Relaxed structures: amorphous SiO2/HfO2 with an oxide layer of 50% Cs and 50% V

Each slab has the added oxide between SiO2 below and HfO2 above. Learned potentials melted, quenched and relaxed it. DFT then relaxed only its middle, for up to 12 steps.

A slab (Cs4Hf24O108Si24V4), relaxed in r2SCAN:
164
Lattice="10.5 0 0 0 10.5 0 0 0 30" pbc="T T F"
O 0.985 2.749 5.148
O 1.237 5.369 5.274
O 4.037 5.784 5.346
O 2.121 0.061 5.522
O 10.129 0.573 5.522
O 2.299 7.861 5.499
O 9.185 4.072 5.73
Si 0.334 4.105 5.845
O 6.572 4.59 5.833
Si 2.515 6.272 5.822
O 8.583 8.67 5.827
Si 1.067 1.28 5.857
O 7.373 2.01 5.91
O 6.233 7.219 5.893
Si 5.492 5.781 6.159
Si 7.741 3.559 6.361
Si 1.964 9.177 6.397
Si 9.562 9.841 6.435
O 6.373 9.893 6.367
Si 7.108 8.425 6.526
Si 7.122 0.737 6.925
O 0.416 9.106 6.947
O 1.441 1.63 7.426
O 0.587 4.054 7.445
O 2.531 6.176 7.44
O 8.574 0.166 7.452
O 5.068 5.57 7.72
O 2.905 9.26 7.723
O 7.752 3.458 8.017
O 3.155 3.699 7.99
O 7.347 8.009 8.085
O 6.284 1.317 8.181
Si 1.657 3.068 8.162
Si 3.575 5.255 8.274
Si 6.702 2.694 9.032
Si 2.822 9.024 9.314
O 9.696 8.454 9.421
O 5.23 3.24 9.459
Si 8.095 8.157 9.454
O 1.285 2.948 9.751
O 1.725 7.861 9.808
O 3.749 5.335 9.9
O 2.215 10.415 9.898
O 4.238 8.767 10.05
O 7.873 6.714 10.159
O 7.43 9.348 10.288
O 7.518 2.878 10.451
Si 4.478 4.06 10.649
Si 0.295 8.117 10.567
Si 1.659 2.835 11.333
O 3.242 3.315 11.423
O 10.141 6.873 11.444
Si 1.892 10.323 11.485
Si 8.51 6.591 11.639
O 0.59 9.335 11.626
Si 4.465 8.743 11.72
Si 7.223 3.734 11.824
O 5.652 4.24 11.774
Si 7.351 9.399 11.901
O 1.623 1.331 11.953
O 8.13 5.08 12.114
O 3.176 9.695 12.247
O 5.781 9.659 12.21
O 8.27 0.165 12.324
O 0.645 3.639 12.32
O 4.58 7.315 12.301
O 7.929 7.921 12.456
Cs 2.236 6.076 12.93
O 7.433 2.645 13.015
Si 8.34 1.336 13.462
O 9.854 1.859 13.735
Cs 4.389 1.7 13.949
Si 0.197 3.284 13.935
O 7.753 0.551 14.728
O 1.655 3.143 14.666
O 9.729 4.321 14.7
Cs 5.807 7.075 15.028
O 2.373 7.917 14.974
O 3.356 5.567 15.946
Cs 0.333 10.334 15.935
O 5.332 10.476 15.953
V 6.907 0.107 16.273
O 0.96 5.717 16.323
V 2.34 7.087 16.358
Hf 2.251 4 16.467
Hf 9.602 5.057 16.7
O 8.156 6.42 16.712
O 4.084 2.897 16.812
O 7.401 9.128 17.006
O 0.428 3.261 17.061
O 7.25 1.528 17.15
O 3.864 7.792 17.27
O 1.257 8.11 17.26
O 8.869 3.981 18.329
O 5.97 4.089 18.305
Hf 7.938 7.624 18.384
O 1.882 0.82 18.478
V 4.561 3.078 18.46
O 2.584 3.513 18.564
O 9.747 6.314 18.614
O 9.558 8.849 18.628
O 2.37 6.218 18.686
O 5.89 6.804 18.723
O 9.359 1.333 18.797
Hf 0.662 2.336 18.849
Hf 7.612 2.522 18.911
V 4.204 7.708 18.92
O 5.53 1.698 18.96
O 4.993 9.185 19.128
Hf 0.774 7.715 19.185
O 2.692 8.548 19.608
O 7.469 9.279 19.931
O 0.576 3.92 20.143
O 4.306 3.966 20.135
Hf 5.958 5.305 20.138
Hf 9.286 10.254 20.131
Hf 2.41 4.977 20.164
Hf 9.335 5.062 20.19
Hf 2.231 10.432 20.223
Hf 5.88 0.075 20.256
O 7.537 3.939 20.444
O 7.766 6.494 20.488
O 0.525 9.234 20.544
O 7.58 1.237 20.62
O 4.173 6.5 20.598
O 4.016 0.81 20.744
O 0.641 1.252 20.708
O 0.642 6.362 20.741
O 2.353 0.012 22.322
O 5.862 0.015 22.319
O 9.363 0.015 22.315
O 2.351 5.264 22.323
O 5.86 5.269 22.319
O 9.357 5.268 22.326
O 2.355 2.536 22.521
O 5.858 2.54 22.512
O 9.356 2.542 22.513
O 2.365 7.789 22.518
O 5.865 7.792 22.51
O 9.368 7.79 22.518
Hf 0.604 1.422 22.804
Hf 4.108 1.424 22.807
Hf 7.61 1.424 22.8
Hf 0.614 6.672 22.812
Hf 4.114 6.675 22.805
Hf 7.614 6.675 22.806
Hf 2.356 4.007 23.907
Hf 5.859 4.009 23.901
Hf 9.357 4.008 23.906
Hf 2.366 9.258 23.907
Hf 5.867 9.257 23.902
Hf 9.367 9.26 23.902
O 0.609 0.046 24.276
O 4.111 0.049 24.275
O 7.618 0.049 24.27
O 0.602 2.856 24.333
O 4.11 2.859 24.332
O 7.606 2.858 24.329
O 0.608 5.297 24.283
O 4.107 5.299 24.273
O 7.605 5.301 24.279
O 0.619 8.105 24.339
O 4.121 8.107 24.333
O 7.614 8.108 24.331

A slab (Cs4Hf24O108Si24V4), relaxed in r2SCAN:
164
Lattice="10.5 0 0 0 10.5 0 0 0 30" pbc="T T F"
O 5.09 1.649 5.133
O 2.459 2.173 5.149
O 3.092 10.142 5.116
O 7.808 2.2 5.398
O 2.63 7.328 5.423
Si 3.602 1.123 5.619
O 10.441 2.784 5.713
O 6.095 4.151 5.66
Si 6.279 2.517 5.85
O 2.141 4.635 5.806
O 9.418 0.23 5.877
O 0.182 6.115 5.869
Si 1.507 3.139 6.045
Si 3.26 8.761 5.966
Si 9.194 1.832 6.175
Si 1.749 6.162 6.199
O 4.846 8.746 6.189
O 8.343 5.433 6.306
O 9.32 8.074 6.433
O 6.265 6.781 6.605
Si 6.777 5.261 6.65
O 7.219 9.412 6.728
Si 9.443 6.507 6.804
Si 8.832 9.543 6.829
Si 6.088 8.315 7.096
O 3.617 1.126 7.249
O 6.202 2.205 7.449
O 2.619 8.9 7.444
O 1.699 2.822 7.64
O 8.988 1.961 7.799
O 1.749 6.509 7.806
O 6.53 4.688 8.15
Si 3.077 2.262 8.276
O 9.324 9.931 8.328
O 4.138 3.494 8.377
O 9.465 6.393 8.436
Si 5.746 3.326 8.527
Si 2.61 7.685 8.518
O 5.972 8.357 8.728
O 3.969 6.852 8.832
Si 9.209 0.903 9.015
O 3.006 1.589 9.752
Si 5.122 7.493 9.794
O 0.034 1.342 9.859
O 2.012 8.181 9.944
O 6.067 2.929 10.04
Si 9.39 6.331 10.025
O 7.996 0.852 10.082
O 5.922 6.326 10.522
O 8.308 5.259 10.61
O 0.327 5.875 10.634
O 8.98 7.79 10.576
O 2.339 3.891 10.673
O 4.377 8.396 10.954
Si 2.851 2.419 11.136
Si 2.844 7.959 11.338
Si 0.25 1.055 11.447
Si 7.03 5.702 11.516
Si 5.858 2.894 11.638
V 1.629 5.204 11.564
O 0.385 9.978 11.636
Si 7.961 0.731 11.714
O 2.944 6.36 11.7
O 4.258 2.602 11.942
O 1.625 1.77 11.985
Si 8.553 8.161 12.111
O 7.871 9.639 12.065
O 9.361 1.447 12.229
O 6.71 1.643 12.218
O 6.357 4.367 12.198
O 7.52 6.917 12.518
O 2.153 8.556 12.652
O 1.22 4.729 13.026
O 9.899 8.083 13.03
Si 0.65 9.189 13.05
O 0.751 9.969 14.388
O 7.533 10.343 14.658
Cs 4.137 5.452 14.901
Cs 3.438 0.342 15.108
O 5.678 3.189 15.314
Cs 9.825 1.689 15.841
O 5.907 8.515 16.003
V 6.921 9.974 16.104
Cs 0.143 7.877 16.515
O 5.886 0.818 16.586
V 5.915 2.615 16.831
O 8.29 9.832 17.148
O 7.518 2.969 17.286
O 3.465 9.327 17.593
O 3.508 6.45 17.657
O 4.534 3.196 17.778
Hf 4.981 8.026 17.754
O 6.411 6.982 18.802
O 9.534 1.176 18.937
O 6.077 9.373 18.89
O 1.889 4.684 19.003
O 9.528 4.662 19.014
O 1.809 1.168 19.087
O 1.504 7.652 19.068
O 9.088 8.012 19.149
O 4.242 1.03 19.221
O 7.059 1.228 19.239
V 2.781 6.274 19.226
Hf 8.253 10.022 19.248
O 7.002 4.492 19.273
Hf 3.159 2.756 19.385
Hf 8.3 2.87 19.412
Hf 8.201 6.194 19.518
Hf 3.139 9.876 19.518
O 3.973 7.871 19.741
O 4.093 5.39 20.078
Hf 0.398 1.111 20.558
Hf 0.447 4.618 20.612
Hf 5.787 8.226 20.635
Hf 5.679 1.025 20.667
Hf 0.261 8.03 20.654
O 9.773 9.879 20.684
O 4.563 2.836 20.812
O 9.811 2.867 20.831
Hf 5.72 4.502 20.754
O 1.843 2.91 21.034
O 9.683 6.284 20.98
O 1.73 9.77 21.023
O 1.762 6.297 21.095
O 7.14 9.785 21.106
O 4.534 9.861 21.07
O 7.089 2.831 21.167
O 6.897 6.37 21.167
O 0.649 1.09 22.769
O 5.898 1.085 22.781
O 0.644 4.585 22.77
O 5.894 4.579 22.783
O 0.646 8.087 22.771
O 5.895 8.075 22.782
O 3.178 1.084 22.965
O 8.427 1.082 22.975
O 3.174 4.588 22.967
O 8.421 4.58 22.983
O 3.176 8.087 22.967
O 8.424 8.082 22.978
Hf 2.061 2.835 23.248
Hf 7.31 2.83 23.27
Hf 2.059 6.337 23.251
Hf 7.31 6.331 23.269
Hf 2.061 9.836 23.251
Hf 7.313 9.832 23.265
Hf 4.644 1.083 24.362
Hf 9.902 1.083 24.36
Hf 4.643 4.584 24.363
Hf 9.901 4.581 24.361
Hf 4.643 8.083 24.363
Hf 9.9 8.083 24.361
O 0.697 2.836 24.727
O 5.94 2.83 24.742
O 0.696 6.334 24.728
O 5.94 6.328 24.742
O 0.695 9.838 24.726
O 5.939 9.832 24.732
O 3.497 2.835 24.778
O 8.754 2.829 24.795
O 3.497 6.337 24.782
O 8.755 6.334 24.791
O 3.496 9.835 24.785
O 8.754 9.834 24.791

A slab (Cs4Hf24O108Si24V4), relaxed in r2SCAN:
164
Lattice="10.5 0 0 0 10.5 0 0 0 30" pbc="T T F"
O 4.387 8.602 5.142
O 2.157 7.042 5.282
O 7.006 9.18 5.307
O 1.742 9.541 5.36
O 4.971 0.527 5.552
O 9.665 8.575 5.569
Si 2.89 8.423 5.717
Si 5.517 9.542 5.859
O 5.868 2.868 5.997
O 2.182 4.626 6.021
O 10.315 5.756 5.962
O 10.125 0.453 6.09
O 7.888 6.806 6.066
Si 8.16 8.385 6.141
O 8.047 4.34 6.166
Si 0.329 9.527 6.179
O 3.144 2.26 6.305
Si 1.388 6 6.259
Si 4.702 1.822 6.463
O 0.4 2.81 6.48
Si 8.85 5.644 6.63
Si 1.938 3.24 6.784
Si 7.188 3.207 6.888
O 8.286 2.009 7.044
Si 9.874 1.693 7.061
O 3.113 8.473 7.334
O 5.635 9.435 7.472
O 8.072 8.752 7.735
O 0.643 9.047 7.717
O 1.496 6.551 7.791
O 4.987 1.571 8.056
O 8.966 5.626 8.254
Si 1.843 8.073 8.258
O 1.97 3.516 8.369
O 6.578 3.609 8.358
O 10.328 1.296 8.546
Si 6.776 9.222 8.599
Si 5.587 2.598 9.237
O 5.911 8.28 9.646
Si 9.36 6.205 9.702
O 9.265 7.803 9.738
O 7.736 10.018 9.732
O 1.913 8.164 9.819
O 4.126 2.976 9.892
Si 2.488 3.086 9.855
O 0.381 5.769 10.02
Si 0.02 1.238 10.121
O 10.417 10.149 10.307
O 1.534 1.833 10.389
Si 9.06 9.26 10.396
O 6.561 2.181 10.489
O 9.255 1.924 10.888
O 8.456 5.566 10.88
O 2.228 4.201 10.986
Si 5.346 8.256 11.172
O 3.788 8.682 11.346
Si 1.161 5.338 11.354
Si 2.279 8.11 11.386
Si 7.792 2.141 11.609
O 5.405 6.754 11.803
O 2.058 6.572 11.92
O 9.052 9.017 11.99
O 6.188 9.285 12.072
Si 8.871 4.953 12.336
O 1.321 8.991 12.298
O 8.021 3.551 12.429
O 0.02 4.748 12.361
O 7.354 1.025 12.716
Si 10.364 9.366 12.978
Si 6.719 10.145 13.335
O 10.434 0.322 13.528
O 8.553 5.968 13.537
V 5.061 6.652 13.567
Cs 2.305 1.877 13.882
O 4.483 5.215 14.048
O 3.957 7.931 14.13
O 10.094 8.162 14.104
O 7.74 9.263 14.244
O 6.477 7.003 14.376
O 5.464 10.414 14.354
V 8.413 7.571 14.456
V 4.437 9.218 15.314
Cs 1.771 6.53 15.531
O 10.157 4.646 15.658
O 3.051 9.946 15.661
Cs 6.807 4.488 15.836
O 8.557 7.337 16.033
Cs 9.646 0.004 16.231
O 5.011 8.438 16.697
O 1.256 2.698 16.835
O 8.774 2.665 16.922
V 10.254 3.557 16.852
O 10.259 4.159 18.522
O 3.196 6.692 18.586
O 6.863 6.69 18.61
O 3.421 1.421 18.661
O 6.735 1.429 18.683
O 3.402 3.905 18.723
O 10.351 6.764 18.696
O 6.89 9.164 18.697
O 10.341 9.233 18.743
O 6.737 3.913 18.754
Hf 5.059 7.931 18.844
O 3.244 9.154 18.761
O 10.311 1.608 18.858
Hf 1.719 2.555 18.954
Hf 8.438 2.565 19.046
Hf 8.557 7.866 19.061
Hf 5.066 2.602 19.187
Hf 1.566 7.901 19.166
Hf 3.348 0.013 20.223
Hf 10.324 0.092 20.244
Hf 3.31 5.315 20.165
Hf 6.789 5.333 20.186
Hf 10.319 5.333 20.235
Hf 6.799 10.486 20.21
O 5.037 6.431 20.31
O 1.64 1.139 20.436
O 8.505 1.119 20.482
O 8.561 6.428 20.485
O 5.072 1.165 20.587
O 1.502 3.891 20.561
O 8.622 3.896 20.621
O 1.568 6.438 20.561
O 5.085 9.111 20.592
O 5.056 3.922 20.722
O 8.567 9.107 20.68
O 1.556 9.151 20.731
O 10.312 5.035 22.35
O 3.32 10.281 22.346
O 6.814 10.284 22.349
O 10.321 10.286 22.346
O 3.313 5.036 22.351
O 6.815 5.032 22.35
O 3.316 2.507 22.537
O 6.811 2.507 22.541
O 10.313 2.51 22.544
O 3.314 7.756 22.547
O 6.818 7.754 22.538
O 10.31 7.758 22.544
Hf 1.564 3.625 22.83
Hf 5.063 3.627 22.832
Hf 8.562 3.625 22.832
Hf 1.563 8.872 22.829
Hf 5.066 8.873 22.831
Hf 8.563 8.874 22.829
Hf 3.316 1.037 23.928
Hf 6.812 1.039 23.932
Hf 10.315 1.037 23.93
Hf 3.311 6.286 23.937
Hf 6.814 6.288 23.934
Hf 10.309 6.287 23.935
O 1.561 4.991 24.305
O 5.06 4.995 24.307
O 8.561 4.995 24.305
O 1.568 10.241 24.301
O 5.067 10.244 24.303
O 8.568 10.247 24.297
O 1.568 2.183 24.353
O 5.061 2.188 24.36
O 8.562 2.187 24.359
O 1.557 7.433 24.359
O 5.066 7.436 24.358
O 8.559 7.439 24.364

A slab (Cs4Hf24O108Si24V4), relaxed in r2SCAN:
164
Lattice="10.5 0 0 0 10.5 0 0 0 30" pbc="T T F"
O 1.002 2.716 5.215
O 2.278 7.878 5.237
O 2.104 0.169 5.278
O 9.487 4.816 5.333
O 1.642 5.239 5.344
O 3.65 2.209 5.481
O 10.461 9.365 5.54
Si 2.14 1.703 5.83
Si 0.465 4.179 5.758
Si 1.547 9.244 5.819
O 4.192 6.049 5.923
Si 2.596 6.413 5.942
O 9.032 7.354 5.923
O 7.857 9.764 5.886
O 6.905 5.936 5.981
O 5.622 3.816 6.079
Si 8.516 5.862 6.194
O 6.033 1.217 6.252
Si 4.952 2.414 6.428
Si 9.152 8.893 6.351
Si 5.515 5.344 6.595
Si 6.982 0.121 6.954
O 0.287 3.91 7.348
O 1.738 9.137 7.423
O 2.01 1.713 7.466
O 2.138 6.531 7.497
O 8.753 5.523 7.758
O 6.092 9.52 7.784
O 8.085 0.843 7.938
O 4.447 2.524 7.979
O 9.304 9.105 7.987
O 5.449 5.414 8.231
O 3.814 0.083 8.346
Si 2.284 7.912 8.319
Si 9.769 4.477 8.448
Si 3.244 1.565 8.508
O 3.886 8.082 8.568
Si 4.805 9.402 8.755
Si 8.957 10.395 8.933
O 8.885 3.355 9.197
O 0.16 5.259 9.519
O 10.28 0.451 9.74
O 1.646 7.841 9.826
Si 5.453 5.495 9.869
O 2.801 1.92 9.988
O 7.927 10.174 10.187
O 5.199 9.674 10.292
O 6.784 4.583 10.386
O 4.101 4.656 10.433
O 5.572 6.92 10.447
Si 8.084 3.688 10.572
Si 0.135 5.186 11.117
O 7.596 2.276 11.174
Si 0.075 0.275 11.357
Si 1.214 7.852 11.393
Si 7.776 0.7 11.458
O 9.249 4.401 11.541
Si 2.788 1.621 11.558
O 1.564 4.598 11.566
O 0.063 6.716 11.64
Si 3.187 4.484 11.744
O 0.504 9.267 11.679
O 1.238 1.263 11.906
Cs 7.718 7.49 11.877
Si 5.062 9.979 11.856
O 3.763 0.453 12.052
O 9.218 0.57 12.21
O 6.457 0.275 12.264
O 3.299 2.946 12.325
O 2.32 7.606 12.537
O 3.689 5.441 12.941
O 4.917 8.771 12.858
Si 2.972 6.681 13.733
Cs 5.749 2.846 14.171
O 6.929 8.262 14.456
O 1.814 6.073 14.736
V 5.381 8.678 14.673
O 3.976 7.4 14.758
O 5.185 10.366 15.083
Cs 1.924 1.195 15.223
O 3.539 4.228 15.77
O 9.709 10.407 16.036
V 2.283 5.122 16.211
O 6.99 1.213 16.506
Cs 8.082 6.391 16.535
O 5.473 8.367 16.536
O 1.049 4.04 16.596
O 6.368 3.767 16.892
O 8.98 3.422 17.08
Hf 5.472 10.359 17.159
O 3.479 9.849 17.268
V 7.429 2.653 17.358
V 9.501 10.232 17.611
O 2.692 6.103 17.694
Hf 4.14 7.597 17.905
O 7.992 9.367 18.011
O 5.507 6.199 18.062
O 0.43 9.373 18.166
O 4.545 1.401 18.3
O 1.592 1.862 18.259
Hf 0.126 3.206 18.318
O 9.462 1.335 18.373
Hf 2.732 0.373 18.898
O 6.982 2.073 19.019
O 0.395 5.184 18.976
O 5.494 9.038 18.983
O 7.818 5.417 19.35
O 2.77 8.77 19.384
O 4.193 4.048 19.744
Hf 5.832 5.491 19.85
Hf 2.409 5.337 19.972
Hf 7.712 8.868 20.008
Hf 5.11 2.216 20.083
O 9.464 3.302 20.115
O 4.08 6.787 20.1
O 9.315 7.561 20.115
Hf 0.56 8.827 20.118
Hf 8.521 1.524 20.282
Hf 9.43 5.458 20.346
O 9.33 10.143 20.302
O 4.102 0.371 20.521
O 1.432 0.033 20.661
O 6.85 0.18 20.734
O 1.343 6.996 20.749
Hf 4.354 8.831 20.658
O 6.451 3.623 20.799
O 1.585 3.799 20.755
O 6.492 7.351 20.756
O 2.859 1.906 22.337
O 8.107 1.902 22.325
O 2.863 5.404 22.344
O 8.11 5.409 22.328
O 2.86 8.899 22.337
O 8.108 8.9 22.332
O 0.335 1.904 22.527
O 5.58 1.894 22.525
O 0.336 5.401 22.531
O 5.585 5.397 22.534
O 0.334 8.902 22.525
O 5.583 8.895 22.531
Hf 6.697 0.147 22.814
Hf 1.451 0.152 22.817
Hf 6.696 3.646 22.809
Hf 1.453 3.652 22.826
Hf 6.702 7.147 22.819
Hf 1.454 7.152 22.822
Hf 4.115 1.894 23.922
Hf 9.363 1.901 23.911
Hf 4.119 5.394 23.927
Hf 9.363 5.401 23.914
Hf 4.115 8.893 23.922
Hf 9.366 8.901 23.914
O 5.266 0.143 24.347
O 0.013 0.151 24.34
O 2.824 0.151 24.288
O 8.072 0.157 24.283
O 0.011 3.65 24.346
O 2.824 3.646 24.3
O 5.267 3.641 24.344
O 8.071 3.654 24.276
O 5.267 7.143 24.349
O 0.013 7.153 24.34
O 2.823 7.153 24.299
O 8.073 7.152 24.293

A slab (Cs4Hf24O108Si24V4), relaxed in r2SCAN:
164
Lattice="10.5 0 0 0 10.5 0 0 0 30" pbc="T T F"
O 3.56 4.599 5.063
O 1.228 3.155 5.266
O 6.222 5.467 5.317
O 5.62 2.829 5.389
O 1.014 5.761 5.415
O 0.452 0.403 5.66
Si 5.069 4.354 5.709
Si 2.032 4.522 5.714
O 8.871 6.285 5.73
O 6.392 0.08 5.774
O 6.923 8.059 5.838
O 0.21 8.219 5.92
Si 7.275 6.494 6.072
Si 0.953 1.858 6.226
Si 10.4 6.647 6.217
Si 6.131 1.59 6.341
Si 10.399 9.663 6.593
Si 7.186 9.444 6.653
O 2.431 1.623 6.836
O 8.786 9.761 6.763
O 7.603 1.926 6.9
O 10.278 2.245 7.281
O 4.848 4.446 7.316
O 2.263 4.556 7.326
O 5.017 1.381 7.494
O 8.531 4.134 7.656
O 7.056 6.276 7.663
Si 8.781 2.547 7.788
O 0.083 6.417 7.827
Si 3.51 1.493 8.028
O 0.661 9.747 8.038
O 6.623 9.384 8.188
Si 3.548 4.322 8.285
Si 7.683 5.137 8.594
O 3.064 0.186 8.837
O 3.448 2.837 8.933
O 8.655 2.036 9.279
Si 10.305 6.007 9.339
Si 1.581 10.2 9.28
O 6.611 4.393 9.519
O 3.458 5.328 9.521
O 8.72 5.867 9.574
Si 6.701 9.534 9.833
O 0.486 4.621 9.865
O 0.816 0.918 10.014
O 0.166 7.17 10.4
O 7.412 8.14 10.374
O 1.897 9.086 10.414
O 7.306 0.38 10.459
O 5.188 9.431 10.517
Si 8.172 1.856 10.832
Si 6.561 4.266 11.142
Si 3.838 5.473 11.086
O 4.361 6.99 11.114
O 8.958 3.495 11.241
Si 10.449 4.057 11.314
O 6.814 2.664 11.475
O 4.969 4.381 11.49
Si 0.416 1.229 11.555
Si 4.791 8.403 11.702
O 9.324 1.06 11.781
O 0.866 2.783 11.818
O 7.128 5.684 11.781
Si 7.399 7.3 11.776
Si 10.378 6.997 11.987
Si 1.907 9.164 12.031
O 2.69 5.259 12.181
O 10.468 5.39 12.316
O 1.306 0.147 12.444
Cs 4.077 1.727 12.426
O 8.883 7.489 12.447
O 3.489 9.033 12.519
O 6.149 8.068 12.601
O 0.986 7.987 12.672
V 2.753 4.868 13.988
O 2.088 3.418 14.25
O 4.464 4.814 14.603
O 1.944 5.978 14.874
Cs 9.695 4.463 15.066
O 6.863 3.456 15.16
Cs 7.423 0.27 15.478
V 5.383 3.79 15.742
O 4.574 2.255 15.929
Cs 4.027 7.468 16.32
O 9.989 1.72 16.402
O 7.14 7.37 16.405
O 1.855 0.523 17.025
O 5.449 4.564 17.27
O 5.032 10.345 17.39
Hf 3.632 1.361 17.483
O 1.918 2.954 17.454
V 0.598 1.63 17.554
O 8.901 5.681 17.617
V 8.034 7.173 17.725
O 9.239 8.486 17.758
O 3.952 2.933 18.914
O 10.491 3.044 18.922
O 10.435 0.548 18.951
Hf 1.945 4.2 19.087
O 7.038 5.995 19.11
O 7.132 8.511 19.068
O 7.262 0.553 19.192
O 7.25 3.384 19.172
O 3.57 5.571 19.178
O 3.665 0.413 19.337
O 0.389 5.55 19.274
Hf 5.505 9.926 19.311
Hf 5.452 4.407 19.366
Hf 8.975 4.477 19.421
Hf 8.869 9.727 19.365
O 1.91 8.008 20.265
O 5.093 8.203 20.397
O 1.94 3.006 20.637
O 9.127 8.171 20.613
Hf 0.193 1.721 20.718
Hf 7.226 1.959 20.728
Hf 0.326 6.942 20.733
Hf 3.509 6.925 20.713
Hf 7.046 7.148 20.703
Hf 3.647 1.773 20.77
O 5.435 3.007 20.917
O 9.008 2.983 20.96
O 5.5 0.461 21.144
O 5.474 5.73 21.124
O 8.84 5.692 21.08
O 8.989 0.409 21.157
O 1.869 0.606 21.271
O 1.941 5.656 21.291
O 0.17 1.62 22.839
O 3.676 1.613 22.838
O 7.179 1.617 22.835
O 0.178 6.867 22.837
O 3.692 6.862 22.831
O 7.186 6.866 22.831
O 0.184 4.341 23.041
O 3.684 4.335 23.03
O 7.184 4.338 23.033
O 0.183 9.589 23.029
O 3.681 9.587 23.027
O 7.185 9.59 23.026
Hf 1.932 0.203 23.32
Hf 5.433 0.204 23.315
Hf 8.932 0.209 23.318
Hf 1.937 5.451 23.32
Hf 5.436 5.454 23.317
Hf 8.933 5.457 23.323
Hf 0.18 2.868 24.427
Hf 3.682 2.867 24.423
Hf 7.181 2.867 24.423
Hf 0.184 8.12 24.421
Hf 3.687 8.115 24.416
Hf 7.185 8.118 24.415
O 1.926 1.571 24.793
O 5.431 1.573 24.79
O 8.925 1.575 24.796
O 5.43 4.017 24.849
O 1.941 6.821 24.787
O 5.44 6.824 24.788
O 8.93 6.826 24.795
O 1.934 9.262 24.846
O 5.434 9.266 24.84
O 8.936 9.269 24.843
O 1.936 4.013 24.853
O 8.931 4.018 24.852

A slab (Cs4Hf24O108Si24V4), relaxed in r2SCAN:
164
Lattice="10.5 0 0 0 10.5 0 0 0 30" pbc="T T F"
O 8.038 7.598 5.166
O 9.515 9.741 5.189
O 1.297 8.131 5.252
O 1.598 0.231 5.416
O 1.614 5.299 5.369
O 8.597 4.931 5.552
O 6.602 9.758 5.645
O 2.584 2.646 5.666
Si 0.568 9.525 5.749
Si 8.099 9.102 5.796
O 4.185 0.449 6.127
Si 8.619 6.443 6.13
Si 1.216 6.733 6.093
Si 2.69 1.112 6.249
O 0.085 3.268 6.164
Si 1.607 3.85 6.174
O 10.165 6.702 6.532
Si 9.147 3.828 6.628
O 7.977 2.748 6.793
Si 5.559 10.349 6.785
O 2.138 6.81 7.428
O 8.351 9.051 7.408
O 0.426 9.484 7.376
O 6.371 1.012 7.532
O 7.773 6.522 7.503
O 2.039 4.202 7.692
O 2.243 1.185 7.818
O 9.152 0.88 7.993
Si 7.746 1.691 7.989
O 5.19 9.317 8.017
O 9.245 4.48 8.136
O 4.288 3.053 8.172
Si 9.56 9.828 8.163
Si 2.451 5.575 8.44
Si 8.066 5.465 8.683
O 4.051 5.562 8.686
O 6.657 4.666 8.763
Si 3.346 1.899 8.935
Si 5.044 4.32 8.927
O 7.309 2.068 9.505
Si 5.558 8.978 9.628
O 4.602 1.146 9.675
O 9.527 9.584 9.754
O 1.76 5.855 9.878
O 8.399 6.035 10.112
O 6.278 7.561 10.127
O 2.362 2.091 10.213
Si 6.1 1.302 10.327
O 4.091 8.845 10.254
O 1.443 9.19 10.252
O 6.435 10.188 10.353
O 4.71 3.947 10.455
Si 0.1 9.787 10.945
Si 7.182 6.554 11.075
Si 2.788 9.001 11.136
O 0.471 0.797 11.479
Si 1.697 6.214 11.474
Si 2.034 1.34 11.632
O 6.135 2.261 11.684
O 6.515 5.19 11.74
Si 5.56 3.833 11.805
O 0.125 6.44 11.838
O 2.539 7.573 11.89
O 2.877 10.438 11.954
O 8.022 7.359 12.174
O 10.1 8.956 12.236
O 2.266 4.969 12.304
Si 9.596 7.442 12.613
O 2.29 2.408 12.813
O 4.558 3.838 13.055
Si 2.926 3.88 13.336
Cs 9.72 3.844 13.832
O 9.596 7.095 14.166
O 2.64 4.174 14.845
Cs 9.539 10.253 14.956
O 7.166 5.482 15.071
O 7.19 8.26 15.099
V 8.094 6.931 15.283
Cs 4.822 1.349 15.445
O 7.763 1.856 15.671
O 1.451 1.213 16.082
Cs 2.783 8.882 16.372
O 10.024 3.122 16.465
O 4.533 6.224 16.512
O 1.396 6.351 16.746
Hf 2.877 5.069 16.846
Hf 6.097 5.027 16.87
O 8.656 6.793 16.853
V 8.531 2.422 17.031
O 4.797 3.593 17.05
O 10.401 9.092 17.226
V 0.863 2.063 17.34
O 1.895 3.365 17.6
O 7.571 3.67 17.647
Hf 10.45 7.202 17.938
O 9.454 1.22 17.969
O 1.29 1.062 18.813
O 5.91 5.21 18.834
O 3.224 5.459 18.783
O 4.035 1.392 18.891
O 10.103 5.309 18.912
O 6.593 1.413 18.955
O 6.374 8.536 18.968
O 3.916 8.652 19.019
O 1.269 8.277 19.13
Hf 5.251 3.058 19.202
Hf 10.325 9.957 19.151
O 9.245 8.179 19.346
Hf 4.949 6.89 19.473
Hf 5.188 10.263 19.488
O 3.659 3.31 20.447
O 8.781 10.43 20.371
Hf 2.466 1.569 20.464
V 9.669 5.083 20.539
Hf 7.664 8.405 20.531
Hf 7.84 1.742 20.628
O 8.969 3.391 20.55
Hf 2.391 4.955 20.592
Hf 2.537 8.641 20.593
O 8.593 6.264 20.81
O 3.453 6.783 20.881
O 1.053 10.179 20.937
O 3.64 10.363 20.856
O 6.221 2.959 20.961
O 1.192 3.238 20.955
O 0.758 6.149 21.002
O 6.145 6.997 21.009
O 6.359 10.148 21.056
O 2.217 1.421 22.66
O 7.468 1.421 22.664
O 2.215 4.921 22.662
O 7.467 4.921 22.666
O 2.218 8.421 22.659
O 7.469 8.42 22.664
O 4.94 1.421 22.856
O 10.189 1.421 22.852
O 4.938 4.919 22.856
O 10.188 4.922 22.857
O 4.942 8.42 22.855
O 10.189 8.422 22.856
Hf 0.803 3.172 23.143
Hf 6.055 3.171 23.148
Hf 0.803 6.673 23.143
Hf 6.054 6.669 23.147
Hf 0.805 10.171 23.141
Hf 6.056 10.171 23.146
Hf 3.468 1.419 24.246
Hf 8.72 1.42 24.247
Hf 3.467 4.919 24.247
Hf 8.718 4.92 24.25
Hf 3.468 8.42 24.243
Hf 8.719 8.421 24.249
O 2.172 3.173 24.618
O 7.424 3.173 24.623
O 2.171 6.675 24.617
O 7.422 6.672 24.622
O 2.173 10.174 24.616
O 7.423 10.173 24.621
O 4.614 3.17 24.673
O 9.866 3.169 24.67
O 4.613 6.669 24.669
O 9.865 6.671 24.671
O 4.614 10.169 24.669
O 9.866 10.171 24.669
